Relaxed surfaces of BeSnP2 (I-42d)

Miller indices refer to the conventional cell with roughly a = 5.4 Å, c = 10.9 Å. A slab's termination, or an adsorbate's site, needn't be the most stable one. Unless it was free, the lattice is the bulk crystal's, which may come from another functional.

A (110) slab with O added as an adsorbate (4 Be, 1 O, 8 P and 4 Sn atoms), relaxed in RPBE with the first 8 atoms held:
17
Lattice="6.73 0 0 -2.278 6.3328 0 0 0 20.4989" pbc="T T F"
P 0.138 2.512 5.823
P 2.035 5.38 6.041
Sn 6.512 0.087 6.469
Be 2.025 3.303 6.559
P 3.312 2.155 7.834
Be 1.226 6.274 7.927
Sn -1.063 3.13 7.995
P -0.888 5.658 8.267
P 2.406 5.729 9.794
P 0.077 2.015 10.043
Sn 2.351 3.189 9.998
Be -2.145 6.183 10.057
O -0.55 2.465 11.429
Sn 3.027 0.143 11.653
Be 5.101 3.422 11.876
P -1.507 5.554 12.071
P 3.14 2.594 12.338

A (110) slab with O added as an adsorbate (4 Be, 1 O, 8 P and 4 Sn atoms), relaxed in RPBE with the first 8 atoms held:
17
Lattice="6.73 0 0 -2.278 6.3328 0 0 0 20.4989" pbc="T T F"
P 0.138 2.512 5.823
P 2.035 5.38 6.041
Sn 6.512 0.087 6.469
Be 2.025 3.303 6.559
P 3.312 2.155 7.834
Be 1.226 6.274 7.927
Sn -1.063 3.13 7.995
P -0.888 5.658 8.267
P 2.441 5.671 9.732
Be 0.1 0.011 9.93
Sn 2.341 3.127 10.036
P -0.047 2.186 10.172
Be 5.336 3.16 11.527
Sn 3.248 0.03 11.706
P -1.441 5.316 11.824
P 3.456 2.496 12.26
O 4.44 5.867 12.976

A (110) slab with O added as an adsorbate (4 Be, 1 O, 8 P and 4 Sn atoms), relaxed in RPBE with the first 8 atoms held:
17
Lattice="6.73 0 0 -2.278 6.3328 0 0 0 20.4989" pbc="T T F"
P 0.138 2.512 5.823
P 2.035 5.38 6.041
Sn 6.512 0.087 6.469
Be 2.025 3.303 6.559
P 3.312 2.155 7.834
Be 1.226 6.274 7.927
Sn -1.063 3.13 7.995
P -0.888 5.658 8.267
Be 6.633 0.008 9.84
P 2.278 5.761 9.771
Sn 2.438 3.227 10.028
P 0.098 2.125 10.088
Be 5.533 3.19 11.294
P -1.221 5.284 11.277
P 3.682 2.831 12.216
Sn 4.142 0.165 12.35
O -0.368 6.099 12.305

A (110) slab with S added as an adsorbate (4 Be, 8 P, 1 S and 4 Sn atoms), relaxed in RPBE with the first 8 atoms held:
17
Lattice="6.73 0 0 -2.278 6.3328 0 0 0 20.4989" pbc="T T F"
P 0.138 2.512 5.823
P 2.035 5.38 6.041
Sn 6.512 0.087 6.469
Be 2.025 3.303 6.559
P 3.312 2.155 7.834
Be 1.226 6.274 7.927
Sn -1.063 3.13 7.995
P -0.888 5.658 8.267
P 2.446 5.637 9.659
Be -2.186 6.313 9.949
Sn 2.352 3.096 10.051
P -0.053 2.192 10.181
Be 5.366 3.263 11.526
P -1.356 5.394 11.774
Sn 3.892 0.108 11.926
P 3.501 2.581 12.288
S 3.892 5.973 13.222

A (110) slab with S added as an adsorbate (4 Be, 8 P, 1 S and 4 Sn atoms), relaxed in RPBE with the first 8 atoms held:
17
Lattice="6.73 0 0 -2.278 6.3328 0 0 0 20.4989" pbc="T T F"
P 0.138 2.512 5.823
P 2.035 5.38 6.041
Sn 6.512 0.087 6.469
Be 2.025 3.303 6.559
P 3.312 2.155 7.834
Be 1.226 6.274 7.927
Sn -1.063 3.13 7.995
P -0.888 5.658 8.267
P 2.283 5.791 9.845
Be 4.481 6.209 9.95
Sn 2.374 3.233 9.966
P 0.067 2.073 10.106
Be -0.932 3.111 11.623
P -1.417 5.17 11.696
P 3.609 3.91 12.277
Sn 1.422 5.932 12.402
S 4.74 2.327 13.214

A (110) slab with S added as an adsorbate (4 Be, 8 P, 1 S and 4 Sn atoms), relaxed in RPBE with the first 8 atoms held:
17
Lattice="6.73 0 0 -2.278 6.3328 0 0 0 20.4989" pbc="T T F"
P 0.138 2.512 5.823
P 2.035 5.38 6.041
Sn 6.512 0.087 6.469
Be 2.025 3.303 6.559
P 3.312 2.155 7.834
Be 1.226 6.274 7.927
Sn -1.063 3.13 7.995
P -0.888 5.658 8.267
Sn 2.357 3.257 9.948
P 2.254 5.796 9.92
Be 4.446 6.209 9.972
P 0.107 2.062 10.051
Be -1.14 3.203 11.207
P -1.258 5.239 11.668
P 3.754 2.596 12.025
Sn 1.283 6.093 12.515
S 3.957 4.498 13.096

A (110) slab with S added as an adsorbate (4 Be, 8 P, 1 S and 4 Sn atoms), relaxed in RPBE with the first 8 atoms held:
17
Lattice="6.73 0 0 -2.278 6.3328 0 0 0 20.4989" pbc="T T F"
P 0.138 2.512 5.823
P 2.035 5.38 6.041
Sn 6.512 0.087 6.469
Be 2.025 3.303 6.559
P 3.312 2.155 7.834
Be 1.226 6.274 7.927
Sn -1.063 3.13 7.995
P -0.888 5.658 8.267
P 2.409 5.677 9.701
Be -2.196 6.269 9.971
P 0.022 2.171 10.136
Sn 2.392 3.15 10.054
Sn 3.249 0.269 11.6
Be -1.029 3.179 11.694
P -1.451 6.186 12.035
P 3.675 2.696 12.251
S -0.19 4.539 12.957

A (110) slab (4 Be, 8 P and 4 Sn atoms), relaxed in RPBE with the first 8 atoms held:
16
Lattice="6.73 0 0 -2.278 6.3328 0 0 0 20.4989" pbc="T T F"
P 0.138 2.512 5.823
P 2.035 5.38 6.041
Sn 6.512 0.087 6.469
Be 2.025 3.303 6.559
P 3.312 2.155 7.834
Be 1.226 6.274 7.927
Sn -1.063 3.13 7.995
P -0.888 5.658 8.267
P 2.33 5.76 9.769
Sn 2.363 3.25 9.947
Be 4.451 6.174 9.928
P 0.053 2.095 10.143
Be -1.137 3.278 11.367
P -1.7 5.207 11.876
P 3.655 3.33 12.214
Sn 2.496 5.8 12.488
